Relaxed surfaces of W3SiRh2C (Fd-3m)

Miller indices refer to the conventional cell with roughly a = 11.3 Å. A slab's termination, or an adsorbate's site, needn't be the most stable one. Unless it was free, the lattice is the bulk crystal's, which may come from another functional.

A (111) slab (8 C, 16 Rh, 8 Si and 24 W atoms), relaxed in r2SCAN with the first 21 atoms held:
56
Lattice="8.037 0 0 -4.0185 6.9603 0 0 0 27.0357" pbc="T T F"
W 2.009 1.774 11.037
W 0.532 4.333 11.037
W 3.487 4.333 11.037
Rh -2.009 4.246 12.562
Rh -3.356 6.578 12.562
Rh -0.663 6.578 12.562
W -0.532 2.013 12.678
W 4.55 2.013 12.678
W 2.009 6.414 12.678
Rh 2.009 3.48 13.103
Si 2.009 1.16 13.932
C 6.028 1.16 13.932
Si 0 4.64 13.932
Si 4.019 4.64 13.932
Rh -2.009 5.8 14.761
W 4.55 0.307 15.187
W 7.505 0.307 15.187
W 6.028 2.866 15.187
Rh 0.663 2.703 15.302
Rh 3.356 2.703 15.302
Rh 2.009 5.035 15.302
Si 4.088 0.04 7.712
Si 7.967 0.04 7.712
Si 6.028 3.399 7.712
C 2.009 3.48 7.657
Rh 6.028 1.16 7.988
Rh 2.009 0.388 8.711
W 0.517 2.619 8.671
W 3.501 2.619 8.671
Rh -0.669 5.026 8.711
Rh 4.687 5.026 8.711
W 2.009 5.203 8.671
W 4.616 0.345 10.312
W 7.44 0.345 10.312
W 6.028 2.79 10.312
Si -2.009 5.8 10.638
C 0.018 2.33 10.673
C 4.001 2.33 10.673
C 2.009 5.78 10.673
W 2.009 0.712 16.735
W -0.388 4.864 16.735
W 4.407 4.864 16.735
C -2.009 3.512 17.14
C -3.991 6.944 17.14
C -0.027 6.944 17.14
Si 2.009 3.48 17.24
W -0.614 1.966 17.652
W 4.633 1.966 17.652
W 2.009 6.509 17.652
W -2.009 4.243 18.987
W -3.358 6.579 18.987
W -0.661 6.579 18.987
Rh 2.009 1.93 19.135
Rh 0.667 4.255 19.135
Rh 3.352 4.255 19.135
Rh 6.028 1.16 19.761

A (111) slab (16 C, 32 Rh, 16 Si and 48 W atoms), relaxed in r2SCAN with the first 42 atoms held:
112
Lattice="8.037 0 0 0 13.9205 0 0 0 27.8644" pbc="T T F"
W 6.028 1.774 11.866
W 4.55 4.333 11.866
W 7.505 4.333 11.866
W 2.009 8.734 11.866
W 0.532 11.293 11.866
W 3.487 11.293 11.866
Rh 2.009 4.246 13.391
Rh 0.663 6.578 13.391
Rh 3.356 6.578 13.391
Rh 6.028 11.206 13.391
Rh 4.681 13.538 13.391
Rh 7.374 13.538 13.391
W 0.532 2.013 13.507
W 3.487 2.013 13.507
W 6.028 6.414 13.507
W 4.55 8.973 13.507
W 7.505 8.973 13.507
W 2.009 13.374 13.507
Rh 6.028 3.48 13.932
Rh 2.009 10.44 13.932
C 2.009 1.16 14.761
Si 6.028 1.16 14.761
Si 0 4.64 14.761
Si 4.019 4.64 14.761
Si 2.009 8.12 14.761
C 6.028 8.12 14.761
Si 0 11.6 14.761
Si 4.019 11.6 14.761
Rh 2.009 5.8 15.59
Rh 6.028 12.76 15.59
W 0.532 0.307 16.015
W 3.487 0.307 16.015
W 2.009 2.866 16.015
W 4.55 7.267 16.015
W 7.505 7.267 16.015
W 6.028 9.827 16.015
Rh 4.681 2.703 16.131
Rh 7.374 2.703 16.131
Rh 6.028 5.035 16.131
Rh 0.663 9.663 16.131
Rh 3.356 9.663 16.131
Rh 2.009 11.995 16.131
Rh 2.009 5.817 7.369
Si 2.009 3.562 8.354
Si 0.03 6.938 8.375
Si 3.988 6.938 8.375
C 6.028 3.462 8.48
C 2.009 10.468 8.475
Si 0.104 0.056 8.558
Si 3.915 0.056 8.558
Si 6.028 10.284 8.556
Rh 2.009 1.289 8.794
Rh 6.028 8.005 8.773
Rh 6.028 0.367 9.528
W 4.546 2.61 9.513
W 7.509 2.61 9.513
W 6.028 5.162 9.524
W 0.529 9.586 9.495
W 3.489 9.586 9.495
Rh 4.69 11.968 9.53
Rh 7.366 11.968 9.53
W 2.009 12.201 9.477
Rh 0.666 5.032 9.605
Rh 3.353 5.032 9.605
Rh 2.009 7.357 9.607
W 0.605 0.349 11.133
W 3.413 0.349 11.133
W 2.009 2.809 11.129
W 4.616 7.303 11.121
W 7.439 7.303 11.121
W 6.028 9.723 11.13
C 4.032 2.33 11.505
C 8.024 2.33 11.505
Si 2.009 5.799 11.501
C 6.028 5.788 11.507
C 0.018 9.288 11.497
C 4.001 9.288 11.497
C 2.009 12.735 11.493
Si 6.028 12.756 11.46
W 6.028 0.704 17.55
W 0.414 4.857 17.561
W 3.604 4.857 17.561
W 2.009 7.643 17.581
W 4.421 11.853 17.562
W 7.635 11.853 17.562
C 6.028 10.483 17.943
C 4.035 0.009 17.983
C 8.021 0.009 17.983
C 2.009 3.473 18.006
C 0.022 6.923 17.957
C 3.997 6.923 17.957
Si 6.028 3.501 18.053
Si 2.009 10.428 18.054
W 4.636 8.914 18.432
W 7.419 8.914 18.432
W 0.557 1.998 18.502
W 3.461 1.998 18.502
W 6.028 6.48 18.494
W 2.009 13.464 18.467
W 2.009 4.421 19.793
W 0.621 6.66 19.826
W 3.398 6.66 19.826
W 6.028 11.01 19.837
W 4.751 13.424 19.791
W 7.305 13.424 19.791
Rh 6.028 1.926 19.906
Rh 4.687 4.242 19.937
Rh 7.368 4.242 19.937
Rh 0.674 11.192 19.942
Rh 3.344 11.192 19.942
Rh 2.009 8.891 19.989
Rh 6.028 8.214 20.605

A (211) slab (20 C, 40 Rh, 20 Si and 60 W atoms), relaxed in r2SCAN with the first 52 atoms held:
140
Lattice="8.037 0 0 0 19.6866 0 0 0 26.3404" pbc="T T F"
W 4.55 1.254 11.157
W 7.505 1.254 11.157
Rh 4.681 7.932 11.233
Rh 7.374 7.932 11.233
Rh 2.009 14.494 11.245
W 4.55 16.019 11.157
W 7.505 16.019 11.157
W 2.009 2.895 11.396
W 2.009 7.817 11.396
Si 2.009 0 12.01
C 6.028 0 12.01
Rh 6.028 5.733 12.01
C 2.009 9.843 12.01
Si 6.028 9.843 12.01
Rh 6.028 13.953 12.01
W 2.009 11.87 12.624
W 2.009 16.792 12.624
Rh 2.009 5.192 12.776
Rh 4.681 11.754 12.788
Rh 7.374 11.754 12.788
W 4.55 3.667 12.863
W 7.505 3.667 12.863
W 4.55 18.432 12.863
W 7.505 18.432 12.863
Si 0 6.562 13.17
Si 4.019 6.562 13.17
C 0 16.405 13.17
C 4.019 16.405 13.17
W 0.532 9.457 13.477
W 3.487 9.457 13.477
W 0.532 14.379 13.477
W 3.487 14.379 13.477
Rh 0.663 1.37 13.553
Rh 3.356 1.37 13.553
Rh 6.028 7.932 13.565
W 6.028 1.254 13.716
W 6.028 16.019 13.716
Si 2.009 3.281 14.33
C 6.028 3.281 14.33
Rh 2.009 7.391 14.33
C 2.009 13.124 14.33
Si 6.028 13.124 14.33
Rh 2.009 18.858 14.33
W 6.028 5.308 14.944
W 6.028 10.23 14.944
Rh 0.663 5.192 15.108
Rh 3.356 5.192 15.108
Rh 6.028 18.317 15.096
W 0.532 11.87 15.183
W 3.487 11.87 15.183
W 0.532 16.792 15.183
W 3.487 16.792 15.183
Rh 6.028 18.639 7.518
C 2.009 3.487 7.603
Si 6.028 3.531 7.811
W 2.009 5.375 8.134
Rh 2.009 18.03 8.105
Rh 4.67 5.472 8.164
Rh 7.386 5.472 8.164
C 4.117 9.851 8.267
C 7.939 9.851 8.267
W 2.009 10.161 8.268
W 4.522 11.894 8.463
W 7.533 11.894 8.463
W 4.432 16.929 8.547
W 7.624 16.929 8.547
Si 4.1 0.076 8.638
Si 7.956 0.076 8.638
Rh 6.028 1.415 8.719
W 0.516 2.976 8.853
W 3.502 2.976 8.853
W 0.552 7.938 8.895
W 3.467 7.938 8.895
Rh 0.467 14.49 8.878
Rh 3.551 14.49 8.878
W 6.028 9.521 8.991
W 6.028 14.23 9.343
Rh 2.009 12.392 9.371
Rh 2.009 0.808 9.533
Si 6.028 6.909 9.456
C 2.009 6.647 9.727
C 6.028 16.326 9.692
Si 2.009 16.354 9.781
W 6.028 3.611 10.448
W 6.028 18.383 10.35
W 0.569 5.27 10.511
W 3.449 5.27 10.511
W 0.551 10.24 10.492
W 3.468 10.24 10.492
Rh 6.028 11.699 10.502
Rh 0.695 18.358 10.482
Rh 3.324 18.358 10.482
C 0.02 3.271 10.858
C 3.998 3.271 10.858
Si 0.072 13.091 10.926
Si 3.946 13.091 10.926
C 0.072 9.801 15.446
C 3.947 9.801 15.446
Si 0.012 19.675 15.519
Si 4.006 19.675 15.519
W 4.393 7.714 15.684
W 7.662 7.714 15.684
Rh 2.009 1.476 15.884
W 4.576 2.97 15.855
W 7.479 2.97 15.855
Rh 4.694 14.409 15.903
Rh 7.361 14.409 15.903
W 2.009 14.455 15.956
W 2.009 9.204 16.388
Rh 6.028 0.812 16.509
Si 6.028 16.447 16.52
C 6.028 6.605 16.558
C 2.009 16.507 16.66
Si 2.009 6.244 16.872
Rh 6.028 12.319 16.943
W 2.009 18.587 17.126
W 2.009 3.704 17.289
W 4.594 10.126 17.318
W 7.461 10.126 17.318
W 4.601 5.269 17.446
W 7.455 5.269 17.446
Rh 2.009 11.555 17.507
Rh 4.62 18.224 17.612
Rh 7.435 18.224 17.612
Si 0.13 12.978 17.746
Si 3.888 12.978 17.746
W 0.418 15.893 17.795
W 3.6 15.893 17.795
W 0.397 1.261 18.015
W 3.622 1.261 18.015
W 6.028 8.002 17.97
W 6.028 2.97 18.107
C 0.097 3.357 18.056
C 3.921 3.357 18.056
Rh 0.703 7.791 18.181
Rh 3.316 7.791 18.181
Rh 6.028 14.806 18.23
C 2.009 0.276 18.616
Si 6.028 0.319 18.774
Rh 2.009 14.093 18.783

A (110) slab (12 C, 24 Rh, 12 Si and 36 W atoms), relaxed in r2SCAN with the first 28 atoms held:
84
Lattice="8.037 0 0 0 11.366 0 0 0 25.4491" pbc="T T F"
Rh 2.009 5.214 11.389
Rh 6.028 6.152 11.389
W 4.55 1.421 11.52
W 7.505 1.421 11.52
W 0.532 9.945 11.52
W 3.487 9.945 11.52
Si 2.009 2.842 12.051
C 6.028 2.842 12.051
C 2.009 8.525 12.051
Si 6.028 8.525 12.051
W 4.55 4.262 12.583
W 7.505 4.262 12.583
W 0.532 7.104 12.583
W 3.487 7.104 12.583
Rh 2.009 0.469 12.714
Rh 6.028 10.897 12.714
Si 0 0 14.061
Si 4.019 0 14.061
W 6.028 2.173 14.061
Rh 0.663 2.373 14.061
Rh 3.356 2.373 14.061
W 2.009 5.014 14.061
C 0 5.683 14.061
C 4.019 5.683 14.061
W 6.028 6.352 14.061
Rh 4.681 8.993 14.061
Rh 7.374 8.993 14.061
W 2.009 9.193 14.061
Rh 2.009 0.678 7.331
Rh 6.028 10.688 7.331
C 6.028 2.749 7.743
C 2.009 8.617 7.743
W 4.504 4.132 7.922
W 7.551 4.132 7.922
W 0.486 7.234 7.922
W 3.533 7.234 7.922
Si 2.009 2.816 8.009
Si 6.028 8.55 8.009
Rh 2.009 5.189 8.475
Rh 6.028 6.177 8.475
W 4.648 1.382 8.581
W 7.408 1.382 8.581
W 0.629 9.984 8.581
W 3.389 9.984 8.581
W 2.009 0.63 9.997
W 6.028 3.555 10
W 2.009 7.811 10
W 6.028 10.736 9.997
C 0 0 10.053
C 4.019 0 10.053
Rh 0.688 3.275 10.052
Rh 3.33 3.275 10.052
Rh 4.707 8.091 10.052
Rh 7.349 8.091 10.052
Si 0 5.683 10.164
Si 4.019 5.683 10.164
Rh 2.009 0.453 15.411
Rh 6.028 10.913 15.411
W 4.601 4.281 15.497
W 7.455 4.281 15.497
W 0.582 7.085 15.497
W 3.436 7.085 15.497
C 6.028 2.79 16.034
C 2.009 8.576 16.034
Si 2.009 2.787 16.09
Si 6.028 8.58 16.09
W 4.562 1.411 16.652
W 7.494 1.411 16.652
W 0.543 9.955 16.652
W 3.475 9.955 16.652
Rh 2.009 5.096 16.846
Rh 6.028 6.27 16.846
W 6.028 3.781 17.785
W 2.009 7.585 17.785
W 2.009 0.56 17.937
Si 0 5.683 17.938
Si 4.019 5.683 17.938
W 6.028 10.806 17.937
Rh 0.56 3.218 18.042
Rh 3.459 3.218 18.042
Rh 4.578 8.148 18.042
Rh 7.477 8.148 18.042
C 0 0 18.154
C 4.019 0 18.154

A (311) slab (12 C, 24 Rh, 12 Si and 36 W atoms), relaxed in r2SCAN with the first 31 atoms held:
84
Lattice="8.037 0 0 -4.0185 13.3279 0 0 0 26.019" pbc="T T F"
Rh 2.009 5.852 11.645
W 0.532 10.174 11.593
W 3.487 10.174 11.593
Si 2.009 0.606 11.795
C 6.028 0.606 11.795
Si 0 7.27 11.795
Si 4.019 7.27 11.795
Rh -2.009 8.687 11.945
W -0.532 4.366 11.997
W 4.55 4.366 11.997
Rh 2.009 8.288 12.793
W -2.009 11.19 12.903
W 0.532 12.847 12.854
W 3.487 12.847 12.854
Rh 0.663 2.223 13.076
Rh 3.356 2.223 13.076
W 6.028 2.138 13.257
Si 2.009 4.241 13.509
C 6.028 4.241 13.509
C 0 10.905 13.509
C 4.019 10.905 13.509
W 6.028 6.343 13.76
Rh 0.663 6.258 13.941
Rh 3.356 6.258 13.941
W 2.009 10.619 14.114
Rh 2.009 0.194 14.224
W -0.532 8.962 14.164
W 4.55 8.962 14.164
W -0.532 4.116 15.02
W 4.55 4.116 15.02
Rh 2.009 13.122 15.072
Rh 2.009 12.18 7.587
Rh -2.009 11.618 8.244
Rh 6.028 1.579 8.313
Si 4.142 0.155 8.402
Si 7.914 0.155 8.402
W 0.699 3.126 8.364
W 3.319 3.126 8.364
Si 6.028 6.408 8.559
W 0.417 10.594 8.864
W 3.601 10.594 8.864
Rh 2.009 0.98 9.08
W 0.367 5.666 9.502
W 3.651 5.666 9.502
Rh -0.57 8.292 9.475
Rh 4.589 8.292 9.475
W 6.028 3.904 9.579
C 0.013 3.676 10.149
C 4.006 3.676 10.149
W 2.009 8.02 10.062
C 2.009 10.143 10.078
Si -2.009 10.295 10.218
W 2.009 12.292 10.446
Rh -3.347 12.399 10.467
Rh -0.671 12.399 10.467
W 4.616 1.694 10.696
W 7.44 1.694 10.696
W 2.009 3.314 10.764
Rh 6.028 6.309 10.897
Si -0.076 1.287 15.175
Si 4.095 1.287 15.175
C -2.009 7.882 15.221
Rh 2.009 2.695 15.333
Si 2.009 7.692 15.416
W -0.437 11.605 15.449
W 4.455 11.605 15.449
W -0.551 6.771 16.203
W 4.57 6.771 16.203
W 2.009 5.138 16.375
W -2.009 9.667 16.432
Rh 0.667 9.3 16.542
Rh 3.351 9.3 16.542
Rh 6.028 2.178 16.608
Si 2.009 11.369 16.737
W 2.009 0.295 16.88
C -2.009 11.616 16.977
C 0.088 4.969 17.136
C 3.931 4.969 17.136
W 6.028 4.637 17.165
Rh 4.543 0.089 17.256
Rh 7.512 0.089 17.256
W 0.53 2.913 17.411
W 3.488 2.913 17.411
C 2.009 1.904 18.278
